Relaxed structures: amorphous SiO2/HfO2 with an oxide layer of 50% Eu and 50% Sr

Each slab has the added oxide between SiO2 below and HfO2 above. Learned potentials melted, quenched and relaxed it. DFT then relaxed only its middle, for up to 12 steps.

A slab (Eu4Hf24O106Si24Sr4), relaxed in r2SCAN:
162
Lattice="10.5 0 0 0 10.5 0 0 0 29" pbc="T T F"
O 4.016 4.548 5.206
O 1.372 5.433 5.325
O 9.2 5.596 5.278
O 5.059 8.904 5.287
O 6.581 5.103 5.412
O 3.246 7.139 5.385
O 7.426 7.683 5.451
O 7.062 10.428 5.524
O 5.934 2.507 5.57
O 8.515 2.015 5.673
O 2.529 9.743 5.664
O 0.161 3.307 5.846
Si 2.9 5.617 5.793
Si 5.436 4.038 5.877
Si 7.759 6.128 5.86
O 0.315 0.647 5.976
Si 0.003 4.905 5.999
Si 3.629 8.592 5.957
Si 6.535 8.962 5.953
Si 7.073 1.446 6.103
Si 9.963 1.967 6.376
Si 1.467 10.311 6.749
O 2.956 5.472 7.419
O 5.168 4.098 7.493
O 7.894 6.068 7.471
O 0.84 8.974 7.467
O 10.377 5.223 7.598
O 3.792 8.636 7.593
O 6.391 8.9 7.592
O 7.075 1.338 7.722
O 2.117 0.875 7.822
O 9.82 1.981 7.996
O 5.305 6.587 7.952
Si 4.356 5.309 8.217
O 4.625 1.343 8.301
Si 5.158 8.145 8.334
Si 9.157 5.873 8.451
O 9.71 7.312 8.941
Si 3.214 1.075 8.972
Si 6.086 1.622 8.96
Si 0.132 8.716 8.95
O 9.652 10.033 9.109
Si 9.866 1.112 9.393
O 6.474 3.093 9.547
O 8.608 4.878 9.633
O 3.924 5.18 9.776
O 2.969 2.39 9.872
O 5.213 8.487 9.909
O 3.448 10.35 9.998
O 1.179 8.484 10.094
O 6.067 0.533 10.177
O 0.716 1.318 10.251
Si 7.287 4.239 10.369
O 8.738 1.635 10.455
Sr 1.667 6.321 10.559
Si 4.9 9.949 10.612
O 6.276 5.446 10.759
Si 1.844 2.203 11.021
O 1.311 3.76 11.168
Si 4.729 5.211 11.25
O 7.679 3.555 11.793
Si 8.562 2.213 11.958
O 4.068 6.445 12.088
O 4.535 3.901 12.162
O 4.857 9.927 12.201
O 0.009 5.591 12.35
O 2.27 1.606 12.432
Si 0.474 4.069 12.54
O 9.945 2.757 12.651
O 7.902 1.132 12.957
Sr 4.467 1.702 13.454
Eu 5.207 8.33 13.714
O 1.391 3.998 13.867
Eu 3.524 5.054 14.001
Si 7.803 0.397 14.435
Sr 0.78 1.465 14.477
O 6.929 9.538 14.463
Eu 0.159 6.181 14.594
O 8.648 7.24 14.559
O 5.054 6.481 14.937
O 9.278 10.396 14.943
O 2.275 6.447 15.117
O 9.448 4.475 15.238
O 3.757 9.138 15.154
O 7.121 1.464 15.438
O 4.378 3.583 15.396
Sr 7.124 5.613 15.599
O 2.833 1.383 15.738
Hf 8.789 8.595 15.937
O 10.446 7.515 16.436
O 10.26 2.293 16.648
Si 9.341 3.65 16.584
Eu 3.697 7.157 16.677
Hf 3.57 10.249 16.75
O 7.756 3.627 16.905
O 7.304 7.761 16.943
Hf 3.704 2.795 17.052
O 4.954 1.134 17.178
Hf 6.748 1.974 17.356
O 4.906 8.941 17.593
O 2.027 9.339 17.747
O 2.22 3.957 17.907
O 9.895 4.345 17.948
O 9.438 9.239 17.91
O 5.408 3.433 18.076
Hf 0.573 7.921 18.287
O 2.542 1.437 18.43
Hf 0.74 2.566 18.439
O 5.112 6.345 18.366
O 2.268 6.735 18.366
O 7.893 1.068 18.582
Hf 6.34 7.99 18.624
O 7.436 6.264 19.295
O 0.179 1.068 19.53
Hf 5.717 4.824 19.525
Hf 9.035 10.296 19.538
Hf 2.031 5.211 19.57
Hf 9.015 5.158 19.64
O 0.081 6.413 19.55
Hf 2.14 10.317 19.661
O 7.443 9.048 19.981
O 0.466 9.1 20.029
O 0.502 3.835 20.053
O 7.449 3.835 20.058
O 3.812 4.337 20.078
O 3.659 9.245 20.098
O 2.112 5.13 21.694
O 5.614 5.131 21.694
O 9.113 5.13 21.693
O 2.111 10.383 21.706
O 5.614 10.381 21.704
O 9.111 10.382 21.709
O 2.113 2.602 21.893
O 5.61 2.603 21.894
O 9.111 2.603 21.895
O 2.112 7.856 21.898
O 5.611 7.855 21.897
O 9.112 7.855 21.899
Hf 0.362 3.717 22.175
Hf 3.861 3.716 22.177
Hf 7.36 3.717 22.176
Hf 0.362 8.97 22.191
Hf 3.863 8.968 22.188
Hf 7.362 8.969 22.189
Hf 2.112 1.133 23.288
Hf 5.611 1.131 23.287
Hf 9.11 1.135 23.289
Hf 2.111 6.378 23.28
Hf 5.611 6.378 23.28
Hf 9.111 6.377 23.28
O 0.362 2.278 23.705
O 3.86 2.276 23.708
O 7.359 2.278 23.706
O 0.361 5.082 23.65
O 3.863 5.082 23.651
O 7.364 5.083 23.65
O 0.362 7.522 23.709
O 3.86 7.522 23.71
O 7.359 7.523 23.709
O 0.363 10.336 23.665
O 3.866 10.334 23.662
O 7.36 10.336 23.665

A slab (Eu4Hf24O106Si24Sr4), relaxed in r2SCAN:
162
Lattice="10.5 0 0 0 10.5 0 0 0 29" pbc="T T F"
O 4.233 2.712 5.128
O 6.726 3.791 5.058
O 1.91 1.123 5.517
O 9.252 4.657 5.554
Si 5.255 3.833 5.743
O 4.84 5.424 5.722
O 0.233 6.815 5.871
O 0.331 9.541 5.893
Si 3.357 1.663 6.044
Si 7.985 3.82 6.086
O 4.16 0.255 6.272
O 8.543 8.26 6.347
O 8.288 2.269 6.404
Si 10.364 5.351 6.509
Si 10.164 8.204 6.506
Si 1.011 0.326 6.619
O 1.026 4.237 6.652
O 6.202 9.382 6.746
O 4.175 7.852 6.878
Si 4.406 6.244 7.088
Si 4.647 9.438 7.125
O 10.489 1.35 7.324
O 2.946 2.609 7.325
O 5.408 3.419 7.34
Si 7.622 9.087 7.399
O 7.623 4.59 7.476
O 3.037 5.492 7.478
Si 8.918 1.454 7.643
Si 2.288 4.052 7.653
O 8.337 10.475 7.736
O 1.908 10.267 7.843
O 9.9 5.67 8.042
O 10.433 8.205 8.12
Si 6.268 4.406 8.329
O 5.475 5.844 8.296
O 4.267 9.809 8.666
O 7.386 8.302 8.785
O 8.599 2.178 9.04
Si 10.288 6.881 9.047
Si 2.746 10.174 9.224
O 2.157 3.816 9.255
O 6.209 3.74 9.762
O 1.185 6.618 9.84
O 2.43 1.117 9.941
O 9.104 6.985 10.188
O 2.396 8.934 10.226
Si 1.877 2.622 10.324
Si 7.654 7.839 10.288
O 0.266 2.861 10.491
Si 9.195 2.472 10.551
O 6.436 6.832 10.631
Si 2.234 7.421 10.861
O 3.718 6.652 10.961
O 8.356 3.839 11.118
Si 6.675 3.716 11.304
O 7.734 8.947 11.386
O 9.066 1.286 11.569
Si 5.221 6.434 11.61
O 2.583 2.951 11.736
O 5.79 4.919 12.043
O 6.419 2.402 12.157
Sr 9.957 5.569 12.227
O 1.438 7.382 12.254
Eu 7.591 0.192 12.643
O 5.258 7.326 12.963
Si 2.256 3.313 13.291
O 1.329 4.629 13.436
O 3.749 3.728 13.96
O 1.607 2.141 14.17
O 3.318 8.769 14.311
O 6.358 0.838 14.374
Eu 6.15 2.971 14.408
Eu 1.33 7.217 14.449
Si 4.476 7.681 14.359
O 8.423 9.565 14.426
O 9.909 6.235 14.582
O 8.028 3.927 14.701
O 3.582 6.304 14.699
Si 3.765 4.766 15.244
Sr 10.408 3.692 15.281
O 0.493 9.146 15.325
Sr 2.463 0.235 15.388
O 5.635 7.951 15.447
Sr 7.612 6.206 15.621
Si 9.465 9.536 15.657
O 5.205 4.56 15.948
Eu 6.447 9.96 15.999
O 9.299 0.512 16.419
O 2.691 4.458 16.38
O 4.604 0.701 16.463
O 8.719 8.465 16.712
O 3.009 2.515 18.082
O 0.302 2.794 18.094
Hf 4.054 4.403 18.059
O 8.264 5.978 18.093
O 3.003 6.363 18.107
O 3.027 9.586 18.113
O 5.476 2.753 18.217
O 8.312 2.781 18.233
O 0.26 6.083 18.207
O 5.466 6.188 18.213
O 5.676 9.471 18.178
Hf 9.616 1.086 18.329
Hf 4.256 0.957 18.377
Hf 9.57 7.75 18.44
O 0.074 9.626 18.35
Hf 4.195 7.896 18.596
Hf 9.454 4.407 18.735
O 8.009 0.595 19.377
O 8.003 7.994 19.638
Hf 1.706 2.632 19.658
Hf 6.801 2.725 19.667
O 2.79 4.412 19.694
Hf 6.806 6.092 19.668
Hf 1.697 6.171 19.684
Hf 1.635 9.658 19.689
Hf 6.794 9.611 19.801
O 2.755 0.86 19.916
O 2.792 7.936 20.048
O 5.556 0.902 20.126
O 0.246 1.014 20.099
O 5.546 4.413 20.141
O 8.032 4.431 20.107
O 0.31 4.389 20.21
O 0.272 7.826 20.151
O 5.497 7.866 20.209
O 1.433 2.655 21.818
O 6.683 2.657 21.817
O 1.43 6.145 21.819
O 6.681 6.147 21.819
O 1.429 9.646 21.815
O 6.678 9.651 21.814
O 4.155 2.647 22.018
O 9.403 2.649 22.012
O 4.153 6.145 22.018
O 9.403 6.148 22.015
O 4.15 9.643 22.012
O 9.402 9.649 22.006
Hf 0.016 0.899 22.297
Hf 5.264 0.895 22.299
Hf 0.019 4.398 22.302
Hf 5.269 4.397 22.305
Hf 0.015 7.898 22.298
Hf 5.264 7.895 22.301
Hf 2.68 2.645 23.405
Hf 7.931 2.647 23.401
Hf 2.679 6.143 23.407
Hf 7.93 6.148 23.404
Hf 2.678 9.641 23.402
Hf 7.93 9.647 23.398
O 1.382 0.899 23.771
O 3.823 0.89 23.825
O 6.633 0.901 23.771
O 9.075 0.895 23.823
O 1.386 4.397 23.78
O 3.828 4.393 23.831
O 6.636 4.4 23.781
O 9.078 4.396 23.825
O 1.382 7.894 23.774
O 3.824 7.895 23.829
O 6.634 7.902 23.772
O 9.075 7.901 23.823

A slab (Eu4Hf24O106Si24Sr4), relaxed in r2SCAN:
162
Lattice="10.5 0 0 0 10.5 0 0 0 30" pbc="T T F"
O 2.177 1.953 5.271
O 4.917 3.121 5.533
O 10.025 1.533 5.689
O 7.594 2.522 5.785
O 1.139 9.95 5.791
O 7.888 10.375 5.918
Si 1.027 1.058 6.049
Si 3.613 2.255 6.044
O 4.228 0.771 6.218
Si 8.544 1.323 6.333
O 7.317 7.693 6.315
Si 6.32 3.353 6.37
O 6.665 4.953 6.377
O 0.892 7.412 6.529
O 9.104 5.886 6.65
O 3.289 8.769 6.669
Si 1.653 8.799 6.838
O 0.946 4.78 6.872
Si 7.343 9.203 6.918
Si 7.544 6.204 6.957
Si 0.102 6.146 7.179
Si 4.272 9.977 7.187
O 3.107 3.1 7.344
O 5.803 9.532 7.31
O 1.308 1.248 7.654
O 6.145 2.661 7.848
Si 2.081 4.221 7.879
O 8.712 1.345 7.978
O 3.034 5.487 8.235
O 8.376 9.32 8.198
O 1.35 9.315 8.379
O 7.179 6.339 8.536
O 3.615 0.023 8.572
Si 2.012 0.276 8.766
O 10.498 6.438 8.759
O 4.761 7.176 8.879
Si 8.544 0.18 9.102
O 1.338 3.737 9.231
Si 6.47 3.339 9.329
O 5.541 4.638 9.408
Si 5.908 6.224 9.497
Si 3.421 6.439 9.474
O 2.266 7.547 9.683
O 7.973 3.838 9.764
O 7.249 0.017 10.047
O 9.807 0.224 10.077
Si 0.787 7.027 10.087
O 1.785 0.295 10.384
O 6.046 2.287 10.518
Si 1.189 4.069 10.842
O 3.753 5.827 10.881
O 0.244 8.389 10.87
O 1.014 5.728 11.033
O 6.209 6.776 10.971
Si 0.392 10.013 11.017
O 10.134 3.67 11.242
Si 8.64 4.247 11.231
Eu 3.792 1.38 11.37
O 2.348 3.198 11.53
Si 6.806 9.949 11.527
O 8.512 5.849 11.646
O 5.21 9.889 11.632
O 7.661 8.593 11.975
Si 6.645 2.217 12.108
Si 7.329 6.944 12.11
O 7.726 3.399 12.31
O 0.351 0.025 12.54
O 7.364 0.758 12.451
Sr 3.935 7.372 12.618
O 5.261 2.301 12.869
O 2.813 0.835 13.204
O 6.756 6.628 13.564
Si 1.276 0.878 13.656
O 0.706 2.426 13.721
O 3.614 5.548 14.177
Sr 3.555 3.09 14.325
O 0.457 5.038 14.408
O 1.955 7.91 14.639
Sr 8.909 0.645 14.853
Si 0.387 3.506 14.951
O 0.969 0.333 15.108
Sr 9.022 6.828 15.066
Hf 2.048 6.14 15.33
O 9.494 3.053 15.623
Eu 5.463 5.7 15.611
O 9.479 9.059 15.594
O 1.712 3.472 15.961
O 5.261 3.553 16.012
Eu 0.91 9.041 16.411
O 7.135 6.842 16.477
O 3.581 6.447 16.655
O 0.49 6.729 16.653
O 3.686 1.77 17.919
Eu 9.067 3.146 17.911
O 0.336 1.663 17.96
O 7.044 2.086 17.996
Hf 1.946 2.959 18.025
Hf 5.25 3.146 17.985
O 5.773 5.155 18.192
O 0.625 4.386 18.429
O 8.719 5.26 18.354
Hf 7.238 6.603 18.421
O 3.436 4.298 18.478
Hf 3.86 6.242 18.636
Hf 0.041 6.258 18.586
O 1.987 7.347 18.707
O 5.388 7.665 18.716
O 9.027 7.762 18.656
O 1.931 10.242 19.195
O 8.92 10.448 19.334
O 5.457 10.449 19.39
Hf 0.197 0.833 19.846
Hf 3.666 0.81 19.819
Hf 7.188 0.997 19.818
O 1.957 2.289 19.99
O 8.982 2.393 20.032
O 5.394 2.486 19.987
Hf 1.948 8.421 20.427
O 7.222 6.974 20.543
Hf 5.488 8.589 20.499
Hf 8.912 8.586 20.487
O 0.206 6.801 20.567
O 3.687 6.786 20.603
O 0.22 9.445 20.823
O 3.662 9.434 20.819
O 7.207 9.576 20.885
O 7.214 4.215 21.515
O 0.215 4.165 21.557
O 3.701 4.16 21.572
O 3.703 1.586 21.728
O 0.217 1.613 21.758
O 7.176 1.676 21.753
Hf 5.463 3.218 21.95
Hf 1.956 3.195 21.956
Hf 8.958 3.211 21.954
O 1.943 7.627 22.344
O 5.445 7.626 22.338
O 8.957 7.623 22.343
Hf 0.215 6.089 22.542
Hf 3.715 6.093 22.541
Hf 7.22 6.09 22.541
O 1.964 5.104 23.04
O 5.465 5.106 23.038
O 8.963 5.1 23.048
O 1.948 10.197 23.021
O 5.453 10.199 23.009
O 8.948 10.193 23.023
Hf 0.194 0.796 23.568
Hf 3.695 0.798 23.558
Hf 7.196 0.798 23.569
O 1.954 2.134 23.723
O 5.452 2.134 23.725
O 8.955 2.13 23.741
Hf 1.951 8.529 24.149
Hf 5.452 8.534 24.144
Hf 8.954 8.526 24.151
O 0.205 7.275 24.288
O 3.704 7.279 24.282
O 7.205 7.281 24.279
O 0.2 9.716 24.869
O 3.707 9.72 24.861
O 7.194 9.719 24.869

A slab (Eu4Hf24O106Si24Sr4), relaxed in r2SCAN:
162
Lattice="10.5 0 0 0 10.5 0 0 0 29" pbc="T T F"
O 7.251 0.693 5.184
O 0.292 7.362 5.215
O 4.544 0.043 5.268
O 1.915 9.595 5.339
O 9.718 9.804 5.3
O 3.735 7.748 5.409
O 0.119 4.393 5.632
O 5.562 2.706 5.657
Si 5.759 1.071 5.821
Si 0.486 8.895 5.784
Si 3.477 9.357 5.79
Si 8.717 0.44 5.916
O 9.642 1.796 5.914
O 4.323 5.068 5.914
Si 0.344 5.976 6.111
Si 3.5 6.407 6.371
Si 5.507 4.121 6.529
Si 10.071 3.192 6.626
O 1.92 6.02 6.589
O 6.832 5.11 6.661
O 9.479 6.137 7.041
O 5.866 0.78 7.417
O 8.721 3.647 7.391
O 0.529 8.757 7.418
O 3.595 9.379 7.418
O 8.28 10.356 7.387
Si 8.234 5.179 7.528
O 0.654 3.058 7.843
O 4.152 6.838 7.798
O 6.113 8.684 7.804
O 5.189 3.599 8.037
Si 6.819 10.139 8.07
Si 4.563 8.34 8.222
O 0.574 0.648 8.414
Si 0.458 9.596 8.79
O 8.146 5.261 9.123
Si 0.428 2.17 9.18
O 3.087 4.673 9.389
Si 4.483 3.974 9.457
O 1.813 9.07 9.576
O 6.906 10.022 9.728
O 4.354 8.627 9.777
O 9.531 2.802 9.902
O 9.812 9.253 9.877
Sr 1.8 6.378 10.148
O 1.641 2.177 10.217
O 4.371 2.473 10.151
Si 9.104 4.445 10.253
O 5.545 4.868 10.326
O 10.416 5.227 10.536
O 6.858 7.216 10.549
Si 3.074 9.236 10.621
Si 3.068 1.881 10.912
Si 6.812 8.807 10.912
O 3.277 0.273 11.009
Si 6.634 5.674 11.174
O 7.906 4.606 11.414
Si 9.746 9.268 11.536
O 2.83 8.181 11.782
O 8.145 9.149 11.796
O 5.698 9.258 12.004
O 10.057 0.286 12.102
Sr 7.289 1.36 12.14
O 0.087 8.157 12.284
O 3.048 2.519 12.38
O 6.038 6.03 12.65
O 0.393 2.476 13.411
O 5.528 2.52 13.417
Si 0.281 0.904 13.498
Si 4 3.051 13.558
O 3.896 4.7 13.575
Eu 1.77 8.19 13.703
O 1.579 10.405 13.817
Si 4.953 5.915 13.857
O 4.222 7.374 14.049
Hf 5.793 8.938 13.979
O 6.968 0.065 14.196
O 9.816 0.649 14.8
O 3.424 2.426 14.973
O 7.289 7.988 15.029
O 4.549 9.912 15.118
O 8.442 5.378 15.171
O 5.695 5.751 15.257
Eu 5.729 1.504 15.539
Sr 10.077 3.299 15.477
Si 8.405 6.905 15.704
O 9.746 7.852 15.661
Eu 2.568 0.133 15.941
Eu 8.476 9.902 15.853
O 1.926 8.386 16.023
O 7.717 2.753 16.243
O 5.23 3.493 16.485
Hf 6.856 4.726 16.544
O 1.545 2.038 16.73
Sr 4.209 7.183 16.941
Hf 3.326 3.207 16.964
O 2.805 5.1 17.248
O 6.888 0.491 17.31
O 7.936 6.667 17.255
O 4.191 1.247 17.404
Hf 0.504 7.963 17.421
O 0.115 6.022 17.584
O 9.812 9.732 17.657
O 5.643 5.541 17.95
O 1.92 10.199 18.143
Hf 7.845 2.195 18.211
O 7.995 4.21 18.328
O 9.789 2.041 18.376
O 4.555 9.109 18.645
Hf 1.158 1.585 18.671
O 2.111 7.498 18.799
Hf 5.368 0.476 18.898
O 2.311 3.207 18.911
Hf 9.101 5.916 19.034
O 6.027 2.586 19.152
Hf 2.113 5.301 19.177
O 9.579 7.863 19.281
Hf 5.831 4.618 19.627
Hf 2.815 9.259 19.614
Hf 9.219 9.776 19.606
O 7.502 0.38 19.793
O 3.938 5.463 20.025
O 0.385 0.263 20.104
O 3.746 0.543 20.096
O 0.319 5.483 20.068
O 7.344 5.823 20.143
O 2.147 4.354 21.727
O 5.646 4.352 21.725
O 9.144 4.355 21.728
O 2.148 9.605 21.724
O 5.645 9.601 21.726
O 9.144 9.604 21.723
O 2.147 1.631 21.92
O 5.646 1.628 21.92
O 9.145 1.63 21.919
O 2.145 6.88 21.918
O 5.646 6.877 21.92
O 9.145 6.879 21.919
Hf 0.396 0.517 22.207
Hf 3.895 0.514 22.211
Hf 7.395 0.514 22.21
Hf 0.395 5.765 22.211
Hf 3.894 5.763 22.208
Hf 7.394 5.763 22.211
Hf 2.147 3.1 23.311
Hf 5.646 3.099 23.309
Hf 9.146 3.099 23.31
Hf 2.147 8.35 23.307
Hf 5.646 8.347 23.309
Hf 9.146 8.35 23.307
O 3.896 1.95 23.738
O 7.396 1.95 23.736
O 0.396 1.952 23.735
O 0.395 4.393 23.684
O 3.896 4.391 23.682
O 7.393 4.39 23.683
O 0.396 7.202 23.735
O 3.895 7.199 23.733
O 7.396 7.2 23.736
O 0.395 9.643 23.676
O 3.895 9.64 23.683
O 7.396 9.641 23.682

A slab (Eu4Hf24O106Si24Sr4), relaxed in r2SCAN:
162
Lattice="10.5 0 0 0 10.5 0 0 0 29" pbc="T T F"
O 6.674 5.241 5.179
O 9.338 4.465 5.32
O 5.724 2.921 5.424
O 8.583 6.984 5.409
O 5.652 0.36 5.553
O 3.814 4.537 5.635
O 7.84 9.416 5.647
O 0.932 2.723 5.696
O 0.122 8.522 5.651
Si 8.158 5.497 5.809
O 5.369 8.294 5.799
O 1.144 0.239 5.894
Si 5.435 4.437 5.878
O 3.397 1.702 5.987
O 3.029 6.829 6.016
Si 9.041 8.372 6.065
Si 5.002 1.686 6.17
Si 6.322 9.556 6.213
Si 0.051 3.935 6.274
Si 1.845 1.586 6.396
O 1.177 5.092 6.496
O 2.973 9.179 6.541
Si 1.333 9.261 6.498
Si 2.759 5.348 6.597
Si 4.019 7.942 6.631
O 5.596 4.886 7.44
O 8.157 5.403 7.437
O 5.412 1.902 7.715
O 9.838 3.473 7.669
O 8.956 8.503 7.687
O 6.14 9.698 7.831
O 1.737 1.59 8.016
O 4.577 7.365 8.068
O 0.969 8.95 8.054
O 3.217 5.222 8.18
Si 8.679 4.283 8.487
Si 4.744 5.787 8.493
O 9.903 0.354 8.749
Si 9.995 9.21 8.7
O 7.448 3.324 8.945
Si 6.177 2.357 9.069
Si 0.709 1.246 9.224
Si 5.714 10.022 9.355
O 4.146 -0.001 9.554
O 6.601 0.896 9.721
O 9.338 4.743 9.905
O 0.19 2.505 10.027
O 5.254 5.838 9.987
O 5.173 3.117 10.07
O 9.833 8.509 10.132
O 1.618 0.39 10.291
O 6.056 8.941 10.472
Si 3.168 0.458 10.759
Si 9.891 3.587 10.954
O 3.447 1.913 11.407
Si 4.788 2.836 11.627
O 8.742 2.767 11.748
Eu 5.59 7.094 11.709
Si 10.302 8.599 11.687
O 1.398 8.173 11.795
Sr 7.511 0.16 11.982
O 0.428 4.028 12.082
O 3.334 9.98 12.052
O 9.929 10.008 12.293
O 6.022 2.183 12.418
O 4.42 4.217 12.479
O 9.655 7.302 12.488
O 7.431 5.737 12.792
Si 2.608 8.732 12.762
Sr 1.613 5.779 12.877
O 3.649 7.517 12.929
O 7.183 8.309 12.869
Sr 0.257 1.649 13.194
Si 8.184 7.112 13.213
Eu 7.569 3.482 13.506
O 8.246 1.318 14.059
Si 4.206 3.928 14.143
O 1.922 9.198 14.17
O 3.684 2.46 14.305
O 3.228 5.132 14.596
O 8.534 7.13 14.829
O 5.691 4.118 14.924
O 9.42 4.078 15.136
O 0.79 6.68 15.224
Si 8.389 0.449 15.407
O 9.831 10.175 15.353
Sr 3.024 0.685 15.547
O 0.957 1.981 15.482
Hf 0.503 8.634 15.65
O 7.269 9.798 15.698
O 5.579 6.892 15.97
Hf 9.625 5.762 16.085
Eu 3.253 6.754 16.08
Hf 7.229 7.919 16.362
O 8.383 1.574 16.606
Hf 10.359 2.77 16.791
Hf 5.92 4.907 16.798
O 2.059 8.772 16.815
O 7.752 5.909 16.93
O 9.579 7.924 17.082
O 3.98 4.88 17.352
O 9.737 4.625 17.724
O 3.131 1.075 17.833
O 6.928 3.536 17.771
O 1.813 6.378 18.034
O 4.31 8.133 17.95
O 1.414 3.334 18.126
O 10.107 1.34 18.2
O 7.163 8.287 18.337
O 6.215 0.769 18.491
Hf 8.088 1.357 18.663
Hf 2.686 4.669 18.812
Hf 2.44 8.178 18.807
Hf 8.078 4.807 18.919
O 6.174 5.773 18.906
Hf 9.37 8.378 19.074
O 0.739 9.215 19.102
Hf 4.486 1.157 19.188
Eu 1.381 1.103 19.31
Hf 5.534 7.541 19.336
O 3.537 2.93 19.741
O 8.489 2.991 19.746
O 8.831 6.557 19.73
O 8.617 10.118 19.682
O 3.562 6.581 19.793
O 3.438 9.966 19.785
O 4.907 1.219 21.356
O 10.159 1.227 21.36
O 4.901 4.722 21.351
O 10.153 4.736 21.357
O 4.909 8.217 21.359
O 10.161 8.242 21.368
O 2.372 4.725 21.544
O 2.378 1.226 21.552
O 7.628 1.226 21.556
O 7.625 4.731 21.551
O 2.379 8.228 21.555
O 7.631 8.23 21.563
Hf 3.488 2.976 21.833
Hf 8.738 2.981 21.837
Hf 3.492 6.474 21.834
Hf 8.743 6.48 21.847
Hf 3.494 9.976 21.839
Hf 8.747 9.98 21.851
Hf 0.905 1.229 22.945
Hf 6.154 1.224 22.944
Hf 0.904 4.729 22.94
Hf 6.15 4.724 22.939
Hf 6.155 8.223 22.947
Hf 0.91 8.23 22.951
O 4.853 2.975 23.309
O 10.104 2.988 23.311
O 4.857 6.468 23.312
O 10.112 6.484 23.32
O 4.858 9.972 23.317
O 10.11 9.988 23.331
O 2.048 2.98 23.363
O 7.295 2.977 23.362
O 2.054 6.475 23.362
O 7.3 6.473 23.372
O 2.054 9.981 23.368
O 7.3 9.977 23.373

A slab (Eu4Hf24O106Si24Sr4), relaxed in r2SCAN:
162
Lattice="10.5 0 0 0 10.5 0 0 0 29" pbc="T T F"
O 9.456 5.36 5.295
O 6.75 5.894 5.317
O 4.896 7.964 5.291
O 4.37 0.25 5.592
O 0.571 7.324 5.592
O 1.628 4.806 5.678
O 4.18 5.397 5.749
O 2.514 9.02 5.693
Si 5.356 6.507 5.91
O 3.513 2.834 6.037
Si 0.357 5.767 6.031
Si 4.083 9.208 6.016
O 0.042 10.028 6.046
O 6.089 2.103 6.058
Si 8.049 5.33 6.122
Si 1.043 8.726 6.252
Si 4.574 1.642 6.41
Si 3.06 4.377 6.35
O 7.927 3.803 6.631
O 8.487 1.21 6.827
Si 7.349 2.369 7.039
Si 9.803 0.37 7.25
O 8.207 6.273 7.443
O 5.62 6.753 7.493
O 4.476 9.098 7.596
O 0.142 5.611 7.652
O 1.114 8.47 7.844
O 4.504 1.344 8.014
O 0.369 1.413 7.954
O 2.906 4.525 7.974
Si 4.758 7.742 8.43
O 9.441 9.755 8.378
O 6.78 2.412 8.575
Si 9.351 6.058 8.557
O 3.315 7.041 8.597
Si 0.017 8.71 9.002
Si 2.825 5.585 9.235
Si 5.458 1.793 9.269
O 9.553 7.459 9.342
Si 0.334 1.828 9.544
O 0.562 3.402 9.533
O 9.149 5.044 9.755
O 5.517 8.19 9.79
O 1.363 5.74 9.938
O 9.4 1.296 10.097
O 5.556 0.441 10.202
O 5.041 3.045 10.168
Si 0.161 4.698 10.388
O 0.788 9.07 10.361
O 3.813 5.173 10.477
O 1.455 1.363 10.657
O 3.378 9.535 10.651
Si 4.99 9.482 10.713
Si 4.66 4.074 11.35
Si 2.007 9.125 11.432
Si 8.784 1.295 11.615
O 7.457 2.143 11.694
Sr 7.212 7.174 11.764
O 10.343 4.617 11.908
O 5.662 9.204 12.126
O 2.28 7.747 12.191
Si 1.143 1.255 12.282
O 5.706 5.051 12.271
O 8.42 10.316 12.296
O 10.103 1.771 12.491
O 4.159 3.078 12.496
O 1.574 10.214 12.559
Eu 6.189 0.827 12.966
O 2.091 5.386 13.332
O 1.851 2.223 13.351
Si 2.649 6.843 13.496
O 4.297 6.751 13.64
O 8.694 7.549 13.559
Eu 0.411 4.103 13.863
Si 5.362 5.517 13.869
Hf 8.72 9.446 14.153
Hf 3.541 2.732 14.376
O 4.577 1.066 14.505
O 7.33 2.034 14.528
O 6.577 6.34 14.524
O 10.219 0.065 14.749
O 8.581 4.481 14.701
O 4.813 4.343 14.846
O 6.92 9.842 14.835
O 2.295 7.68 14.861
Hf 8.53 6.457 15.349
Si 8.175 3.078 15.423
O 2.26 3.804 15.54
O 0.021 5.909 15.547
O 9.686 2.453 15.72
Sr 4.896 8.221 15.762
O 9.491 8.354 15.849
Hf 0.849 7.727 16.253
Eu 6.218 1.183 16.364
Hf 10.211 0.514 16.607
O 4.048 2.287 16.709
O 7.335 3.209 16.801
Eu 0.457 3.867 16.965
Hf 3.846 4.358 17.044
O 1.478 9.687 17.009
O 4.265 6.332 17.155
O 1.152 1.723 17.28
O 7.996 6.628 17.283
O 8.344 0.597 17.356
O 4.729 10.259 17.369
Hf 2.902 0.776 17.506
O 1.065 6.883 17.957
O 2.247 4.382 18.216
O 5.037 4.356 18.604
O 9.474 9.04 18.845
O 10.051 4.249 18.858
Hf 8.221 7.462 19.063
O 4.197 8.285 19.089
Hf 4.641 6.291 19.187
O 6.876 9.023 19.225
Sr 7.517 3.825 19.297
Hf 8.314 0.12 19.362
O 3.155 0.559 19.407
Hf 5.05 9.962 19.431
Hf 0.995 5.454 19.465
Sr 1.381 8.898 19.538
O 6.474 1.092 19.781
O 6.564 6.416 19.861
O 9.781 1.201 19.958
O 2.809 6.337 20.011
O 9.876 6.643 19.985
O 1.166 5.075 21.55
O 4.673 5.075 21.552
O 8.167 5.072 21.554
O 1.166 10.324 21.55
O 4.676 10.324 21.552
O 8.167 10.323 21.555
O 1.165 2.348 21.743
O 4.668 2.349 21.745
O 1.168 7.599 21.742
O 4.67 7.599 21.746
O 8.168 7.598 21.748
O 8.165 2.347 21.751
Hf 2.918 1.235 22.034
Hf 6.417 1.232 22.039
Hf 9.915 1.233 22.037
Hf 2.918 6.485 22.034
Hf 6.419 6.482 22.038
Hf 9.917 6.484 22.036
Hf 1.167 3.819 23.132
Hf 4.668 3.819 23.135
Hf 8.167 3.818 23.137
Hf 1.169 9.069 23.133
Hf 4.671 9.069 23.135
Hf 8.17 9.068 23.137
O 2.917 5.111 23.504
O 6.417 5.109 23.511
O 9.916 5.111 23.509
O 2.919 10.361 23.503
O 6.418 10.359 23.513
O 9.918 10.361 23.51
O 2.916 2.671 23.558
O 6.415 2.668 23.565
O 9.918 2.67 23.562
O 2.919 7.921 23.56
O 6.419 7.918 23.564
O 9.921 7.92 23.56
